Relaxed structures: Pm-3m TmMg(100) on P63/mmc WS2(0001)

3 cells of TmMg(100) on 5 of WS2(0001), with [011] along [1-100]; the film is strained by +3.8% and −0.1% in the plane and −2.1% along its normal. The learned potential PET-MAD placed the film on the substrate, for up to three pairs of terminations. DFT then relaxed up to 6 Å on each side of the interface, with the rest of the substrate held and the rest of the film rigid, and the same atoms of each slab alone.

The interface (12 Mg, 40 S, 12 Tm and 20 W atoms), relaxed in r2SCAN+rVV10:
84
Lattice="0 5.4861 0 -7.9185 -2.7431 0 0 0 50.4" pbc="T T F"
S -6.334 -1.83 6.657
S -7.917 0.913 6.657
S -4.75 0.913 6.657
S -1.582 0.913 6.657
S -3.166 3.656 6.657
W -4.752 -0.916 8.219
W -6.335 1.827 8.219
W -3.168 1.827 8.219
W -0.001 1.827 8.219
W -1.584 4.57 8.219
S -6.335 -1.829 9.781
S -4.751 0.914 9.781
S -1.584 0.914 9.781
S -3.167 3.657 9.781
S 0 3.657 9.781
S -4.751 -0.914 12.834
S -6.335 1.829 12.834
S -3.167 1.829 12.834
S 0 1.829 12.834
S -1.584 4.572 12.834
W -6.335 -1.829 14.396
W -4.751 0.914 14.396
W -1.584 0.914 14.396
W -3.167 3.657 14.396
W 0 3.657 14.396
S -4.751 -0.914 15.957
S -6.335 1.829 15.957
S -3.167 1.829 15.957
S 0 1.829 15.957
S -1.584 4.572 15.957
S -6.335 -1.829 19.044
S -4.751 0.914 19.044
S -1.584 0.914 19.044
S -3.167 3.657 19.044
S 0 3.657 19.044
W -4.751 -0.914 20.605
W -6.335 1.829 20.605
W -3.167 1.829 20.605
W 0 1.829 20.605
W -1.584 4.572 20.605
S -6.335 -1.829 22.167
S -4.751 0.914 22.167
S -1.584 0.914 22.167
S -3.167 3.657 22.167
S 0 3.657 22.167
S -4.757 -0.923 25.222
S -6.365 1.831 25.265
S -3.151 1.83 25.264
S -0.044 1.84 25.304
S -1.554 4.583 25.308
W -6.345 -1.811 26.807
W -4.758 0.904 26.783
W -3.171 3.671 26.809
W -7.906 0.913 26.875
W -1.608 0.916 26.876
S -4.758 -0.855 28.384
S -7.917 -0.975 28.522
S -6.257 1.87 28.457
S -3.261 1.868 28.455
S -1.602 4.509 28.521
Tm -7.558 0.742 30.497
Tm -1.965 0.745 30.496
Tm -4.774 3.166 30.581
Mg -4.767 0.468 32.333
Mg -7.374 -2.086 32.413
Mg -2.168 3.401 32.41
Tm -7.416 0.617 34.177
Tm -2.13 0.617 34.177
Tm -4.77 3.269 34.21
Mg -7.414 -2.157 36.013
Mg -4.775 0.586 36.013
Mg -2.135 3.33 36.013
Tm -7.414 0.586 37.842
Tm -2.135 0.587 37.842
Tm -4.775 3.33 37.842
Mg -7.413 -2.156 39.707
Mg -4.773 0.587 39.707
Mg -2.133 3.33 39.707
Tm -7.414 0.585 41.618
Tm -2.135 0.585 41.618
Tm -4.774 3.329 41.618
Mg -7.412 -2.158 43.564
Mg -4.772 0.585 43.564
Mg -2.133 3.328 43.564

The strained slab of Pm-3m TmMg(100) alone (12 Mg and 12 Tm atoms), relaxed in r2SCAN+rVV10:
24
Lattice="0 5.4861 0 -7.9185 -2.7431 0 0 0 26.88" pbc="T T F"
Tm -7.416 0.601 7.06
Tm -2.137 0.601 7.06
Tm -4.777 3.344 7.06
Mg -7.416 -2.142 8.808
Mg -4.777 0.601 8.808
Mg -2.137 3.344 8.808
Tm -7.416 0.601 10.626
Tm -2.137 0.601 10.626
Tm -4.777 3.344 10.626
Mg -7.416 -2.142 12.479
Mg -4.777 0.601 12.479
Mg -2.137 3.344 12.479
Tm -7.416 0.601 14.308
Tm -2.137 0.601 14.308
Tm -4.777 3.344 14.308
Mg -7.414 -2.142 16.173
Mg -4.775 0.601 16.173
Mg -2.135 3.345 16.173
Tm -7.416 0.6 18.084
Tm -2.137 0.6 18.084
Tm -4.776 3.343 18.084
Mg -7.414 -2.144 20.03
Mg -4.774 0.599 20.03
Mg -2.135 3.342 20.03

The interface (12 Mg, 40 S, 12 Tm and 20 W atoms), relaxed in r2SCAN+rVV10:
84
Lattice="0 5.4861 0 -7.9185 -2.7431 0 0 0 50.4" pbc="T T F"
S -6.334 -1.83 6.507
S -7.917 0.913 6.507
S -4.75 0.913 6.507
S -1.582 0.913 6.507
S -3.166 3.656 6.507
W -4.752 -0.916 8.068
W -6.335 1.827 8.068
W -3.168 1.827 8.068
W -0.001 1.827 8.068
W -1.584 4.57 8.068
S -6.335 -1.829 9.631
S -4.751 0.914 9.631
S -1.584 0.914 9.631
S -3.167 3.657 9.631
S 0 3.657 9.631
S -4.751 -0.914 12.683
S -6.335 1.829 12.683
S -3.167 1.829 12.683
S 0 1.829 12.683
S -1.584 4.572 12.683
W -6.335 -1.829 14.245
W -4.751 0.914 14.245
W -1.584 0.914 14.245
W -3.167 3.657 14.245
W 0 3.657 14.245
S -4.751 -0.914 15.807
S -6.335 1.829 15.807
S -3.167 1.829 15.807
S 0 1.829 15.807
S -1.584 4.572 15.807
S -6.335 -1.829 18.893
S -4.751 0.914 18.893
S -1.584 0.914 18.893
S -3.167 3.657 18.893
S 0 3.657 18.893
W -4.751 -0.914 20.455
W -6.335 1.829 20.455
W -3.167 1.829 20.455
W 0 1.829 20.455
W -1.584 4.572 20.455
S -6.335 -1.829 22.017
S -4.751 0.914 22.017
S -1.584 0.914 22.017
S -3.167 3.657 22.017
S 0 3.657 22.017
S -7.904 -0.942 25.074
S -4.737 -0.939 25.109
S -6.322 1.801 25.093
S -3.155 1.802 25.108
S -1.569 4.543 25.087
W -7.907 0.877 26.65
W -6.343 -1.855 26.655
W -4.749 0.892 26.669
W -1.548 0.883 26.652
W -3.139 3.636 26.666
S -7.906 -0.941 28.242
S -4.746 -0.944 28.235
S -6.339 1.805 28.248
S -3.141 1.8 28.234
S -1.554 4.549 28.247
Mg -7.786 1.645 30.646
Mg -5.085 -1.037 30.81
Mg -2.632 1.705 30.793
Tm -7.81 -1.056 32.719
Tm -5.197 1.686 32.771
Tm -2.494 4.422 32.758
Mg -5.166 -1.062 34.57
Mg -7.808 1.679 34.595
Mg -2.526 1.677 34.572
Tm -7.806 -1.065 36.354
Tm -5.167 1.678 36.354
Tm -2.527 4.421 36.354
Mg -5.167 -1.065 38.183
Mg -7.806 1.678 38.183
Mg -2.527 1.678 38.183
Tm -7.809 -1.065 40.091
Tm -5.17 1.678 40.091
Tm -2.53 4.421 40.091
Mg -5.165 -1.062 41.98
Mg -7.805 1.681 41.98
Mg -2.526 1.681 41.98
Tm -7.805 -1.066 43.81
Tm -5.166 1.678 43.81
Tm -2.526 4.421 43.81

The strained slab of Pm-3m TmMg(100) alone (12 Mg and 12 Tm atoms), relaxed in r2SCAN+rVV10:
24
Lattice="0 5.4861 0 -7.9185 -2.7431 0 0 0 26.88" pbc="T T F"
Mg -5.155 -1.121 6.986
Mg -7.794 1.622 6.986
Mg -2.515 1.622 6.986
Tm -7.794 -1.121 8.925
Tm -5.155 1.623 8.925
Tm -2.515 4.366 8.925
Mg -5.155 -1.12 10.768
Mg -7.795 1.623 10.768
Mg -2.516 1.623 10.768
Tm -7.795 -1.12 12.572
Tm -5.155 1.623 12.572
Tm -2.516 4.366 12.572
Mg -5.155 -1.12 14.402
Mg -7.795 1.623 14.402
Mg -2.516 1.623 14.402
Tm -7.798 -1.12 16.31
Tm -5.158 1.623 16.31
Tm -2.519 4.366 16.31
Mg -5.154 -1.117 18.198
Mg -7.793 1.626 18.198
Mg -2.514 1.626 18.198
Tm -7.794 -1.121 20.029
Tm -5.154 1.623 20.029
Tm -2.515 4.365 20.029
